Relaxed surfaces of Sr2MgSb2 (Cmc21)

Miller indices refer to the conventional cell with roughly a = 4.8 Å, b = 17.9 Å, c = 8.1 Å. A slab's termination, or an adsorbate's site, needn't be the most stable one. Unless it was free, the lattice is the bulk crystal's, which may come from another functional.

A (010) slab (4 Mg, 8 Sb and 8 Sr atoms), relaxed in r2SCAN+rVV10:
20
Lattice="4.7661 0 0 0 7.9383 0 0 0 31.5456" pbc="T T F"
Sr 0 5.239 8.002
Sb 0 2.058 8.207
Mg 2.383 2.658 9.511
Sb 2.383 5.664 10.169
Sr 0 0.084 10.779
Sr 0 3.928 11.815
Sb 2.383 1.687 12.486
Mg 2.383 6.76 13.023
Sb 0 5.997 14.338
Sr 0 1.365 14.95
Sr 2.383 5.334 16.596
Sb 2.383 2.028 17.207
Mg 0 2.791 18.523
Sb 0 5.656 19.06
Sr 2.383 7.897 19.73
Sr 2.383 4.054 20.766
Sb 0 1.695 21.377
Mg 0 6.627 22.035
Sb 2.383 6.027 23.339
Sr 2.383 1.27 23.544

A (010) slab with Sr2 beyond the crystal's formula (8 Mg, 16 Sb and 18 Sr atoms), relaxed in r2SCAN+rVV10:
42
Lattice="4.7661 0 0 0 15.8765 0 0 0 34.922" pbc="T T F"
Sr 0 8.24 8.739
Sr 2.383 4.769 9.163
Sr 2.383 13.766 9.841
Sb 2.383 1.553 9.861
Sb 2.383 10.358 9.935
Mg 0 2.333 11.093
Mg 0 10.876 11.422
Sb 0 5.761 11.499
Sb 0 13.7 12.096
Sr 2.383 8.034 12.359
Sr 2.383 0.104 12.775
Sr 2.383 4.05 13.206
Sr 2.383 11.996 13.764
Sb 0 1.891 14.136
Sb 0 9.631 14.175
Mg 0 6.691 14.56
Mg 0 14.907 14.923
Sb 2.383 5.919 15.901
Sb 2.383 14.216 16.2
Sr 2.383 1.791 16.554
Sr 2.383 9.177 16.651
Sr 0 5.662 18.272
Sr 0 13.139 18.32
Sb 0 2.308 18.803
Sb 0 9.854 18.949
Mg 2.383 2.991 20.056
Mg 2.383 10.618 20.33
Sb 2.383 5.858 20.727
Sb 2.383 13.546 20.797
Sr 0 0.059 21.181
Sr 0 7.991 21.653
Sr 0 4.078 22.129
Sr 0 11.967 22.606
Sb 2.383 1.779 22.839
Sb 2.383 9.678 23.387
Mg 2.383 14.828 23.526
Mg 2.383 6.334 23.797
Sb 0 5.522 25.029
Sb 0 14.322 25.012
Sr 0 1.868 25.084
Sr 0 8.731 25.727
Sr 2.383 12.2 26.216

A (010) slab with Sr2 beyond the crystal's formula (8 Mg, 16 Sb and 18 Sr atoms, net moment 0.3 μB), relaxed in r2SCAN+rVV10:
42
Lattice="4.7661 0 0 0 15.8765 0 0 0 34.922" pbc="T T F"
Sr 0 8.181 8.797
Sr 2.383 4.774 9.153
Sr 2.383 13.788 9.848
Sb 2.383 1.552 9.878
Sb 2.383 10.384 9.926
Mg 0 2.351 11.096
Mg 0 10.892 11.404
Sb 0 5.729 11.52
Sb 0 13.709 12.101
Sr 2.383 8.02 12.323
Sr 2.383 0.108 12.787
Sr 2.383 4.038 13.219
Sr 2.383 11.986 13.745
Sb 0 9.625 14.148
Sb 0 1.882 14.157
Mg 0 6.689 14.538
Mg 0 14.892 14.927
Sb 2.383 5.933 15.895
Sb 2.383 14.189 16.203
Sr 2.383 1.759 16.567
Sr 2.383 9.189 16.642
Sr 0 5.656 18.257
Sr 0 13.148 18.34
Sb 0 2.295 18.808
Sb 0 9.863 18.945
Mg 2.383 2.994 20.056
Mg 2.383 10.62 20.34
Sb 2.383 5.861 20.709
Sb 2.383 13.552 20.82
Sr 0 0.061 21.203
Sr 0 7.992 21.645
Sr 0 4.093 22.12
Sr 0 11.964 22.634
Sb 2.383 1.8 22.838
Sb 2.383 9.663 23.37
Mg 2.383 14.854 23.543
Mg 2.383 6.352 23.798
Sb 0 5.525 25.02
Sb 0 14.356 25.018
Sr 0 1.899 25.081
Sr 0 8.736 25.741
Sr 2.383 12.139 26.134

A (010) slab with Sr2 beyond the crystal's formula (8 Mg, 16 Sb and 18 Sr atoms), relaxed in r2SCAN+rVV10:
42
Lattice="7.9383 0 0 0 9.5322 0 0 0 34.922" pbc="T T F"
Sr 0.784 9.531 8.145
Sr 5.311 2.195 9.487
Sr 5.311 7.337 9.487
Sb 2.069 2.358 9.929
Sb 2.069 7.175 9.933
Mg 2.734 4.765 11.198
Mg 2.732 0.001 11.351
Sb 5.667 4.766 11.755
Sb 5.682 0 11.942
Sr 0.051 2.38 12.483
Sr 0.051 7.153 12.486
Sr 3.986 2.411 13.515
Sr 3.986 7.122 13.513
Sb 1.698 4.765 14.121
Sb 1.715 0.002 14.177
Mg 6.752 0.002 14.726
Mg 6.759 4.764 14.681
Sb 6.036 2.398 16.047
Sb 6.041 7.135 16.042
Sr 1.399 2.389 16.628
Sr 1.408 7.143 16.62
Sr 5.377 4.772 18.302
Sr 5.368 9.526 18.294
Sb 2.072 4.78 18.88
Sb 2.067 9.517 18.875
Mg 2.783 2.381 20.196
Mg 2.79 7.151 20.241
Sb 5.684 2.381 20.745
Sb 5.667 7.15 20.801
Sr 0.017 4.793 21.409
Sr 0.017 9.505 21.408
Sr 4.021 0.003 22.439
Sr 4.02 4.763 22.436
Sb 1.713 2.383 22.98
Sb 1.698 7.149 23.167
Mg 6.701 2.382 23.571
Mg 6.703 7.15 23.724
Sb 6.038 0.025 24.993
Sb 6.038 4.741 24.989
Sr 1.342 0.188 25.435
Sr 1.342 4.578 25.435
Sr 4.753 2.384 26.777

A (010) slab with Sb2Sr4 beyond the crystal's formula (4 Mg, 10 Sb and 12 Sr atoms, net moment 2 μB), relaxed in r2SCAN+rVV10:
26
Lattice="7.9383 0 0 0 9.5322 0 0 0 26.5861" pbc="T T F"
Sb 5.708 9.529 7.762
Sr 7.904 2.262 8.374
Sr 7.919 7.278 8.353
Sr 3.941 2.272 9.294
Sr 3.948 7.259 9.301
Sb 1.668 4.769 9.768
Sb 1.657 0.002 10.061
Mg 6.681 9.53 10.549
Mg 6.809 4.774 10.601
Sb 5.972 2.412 11.855
Sb 5.967 7.127 11.878
Sr 1.364 2.383 12.446
Sr 1.369 7.146 12.431
Sr 5.333 0 14.14
Sr 5.338 4.769 14.155
Sb 1.998 4.788 14.708
Sb 2.003 9.503 14.731
Mg 2.712 2.385 16.037
Mg 2.84 7.141 15.985
Sb 5.626 2.381 16.525
Sb 5.637 7.147 16.818
Sr 7.91 0.111 17.293
Sr 7.917 4.656 17.285
Sr 3.935 0.121 18.212
Sr 3.95 4.637 18.233
Sb 1.739 2.386 18.824

A (010) slab with Mg beyond the crystal's formula (8 Mg, 14 Sb and 14 Sr atoms, net moment 2 μB), relaxed in r2SCAN+rVV10:
36
Lattice="7.9383 0 0 0 9.5322 0 0 0 31.5456" pbc="T T F"
Sr 5.266 0.001 8.007
Sb 2.035 0.001 8.182
Mg 2.778 2.282 9.65
Mg 2.777 7.251 9.65
Sb 5.625 2.37 10.205
Sb 5.625 7.161 10.203
Sr 7.894 4.765 10.558
Sr 0.032 0 10.776
Sr 3.977 4.766 11.828
Sr 3.97 -0.001 11.931
Sb 1.643 2.425 12.412
Sb 1.643 7.106 12.41
Mg 6.707 2.397 13.004
Mg 6.708 7.134 13
Sb 6.04 0 14.405
Sb 5.987 4.765 14.385
Sr 1.369 0.002 14.932
Sr 1.366 4.764 14.903
Sr 5.335 2.385 16.643
Sr 5.338 7.147 16.614
Sb 2.07 7.149 17.141
Sb 2.018 2.384 17.16
Mg 2.739 0.015 18.545
Mg 2.738 4.752 18.542
Sb 5.612 0.043 19.136
Sb 5.612 4.724 19.134
Sr 0.001 7.15 19.615
Sr 0.008 2.383 19.717
Sr 4.001 7.149 20.769
Sr 3.925 2.384 20.987
Sb 1.656 4.779 21.34
Sb 1.656 9.52 21.342
Mg 6.747 4.867 21.896
Mg 6.746 9.43 21.896
Sb 6.004 7.148 23.364
Sr 1.296 7.149 23.539

A (010) slab with Sb4Sr6 beyond the crystal's formula (4 Mg, 12 Sb and 14 Sr atoms), relaxed in r2SCAN+rVV10:
30
Lattice="7.9383 0 0 0 9.5322 0 0 0 31.5456" pbc="T T F"
Sr 5.089 9.53 8.24
Sb 5.732 2.313 10.148
Sb 5.732 7.215 10.147
Sr 7.866 4.766 10.8
Sr 0.041 9.529 10.975
Sr 3.94 4.767 11.626
Sr 3.96 9.527 11.941
Sb 1.678 2.412 12.466
Sb 1.676 7.116 12.47
Mg 6.764 2.382 13.046
Mg 6.77 7.146 13.05
Sb 5.922 4.76 14.265
Sb 6.04 0.003 14.385
Sr 1.373 4.748 14.904
Sr 1.373 0.023 14.965
Sr 5.342 2.401 16.641
Sr 5.342 7.126 16.58
Sb 2.071 7.146 17.161
Sb 1.953 2.389 17.28
Mg 2.801 0.003 18.495
Mg 2.795 4.767 18.499
Sb 5.645 0.034 19.076
Sb 5.648 4.737 19.08
Sr 7.929 7.154 19.604
Sr 7.909 2.383 19.919
Sr 4.01 7.153 20.571
Sr 3.897 2.383 20.746
Sb 1.763 4.836 21.398
Sb 1.763 9.466 21.398
Sr 1.12 7.151 23.305
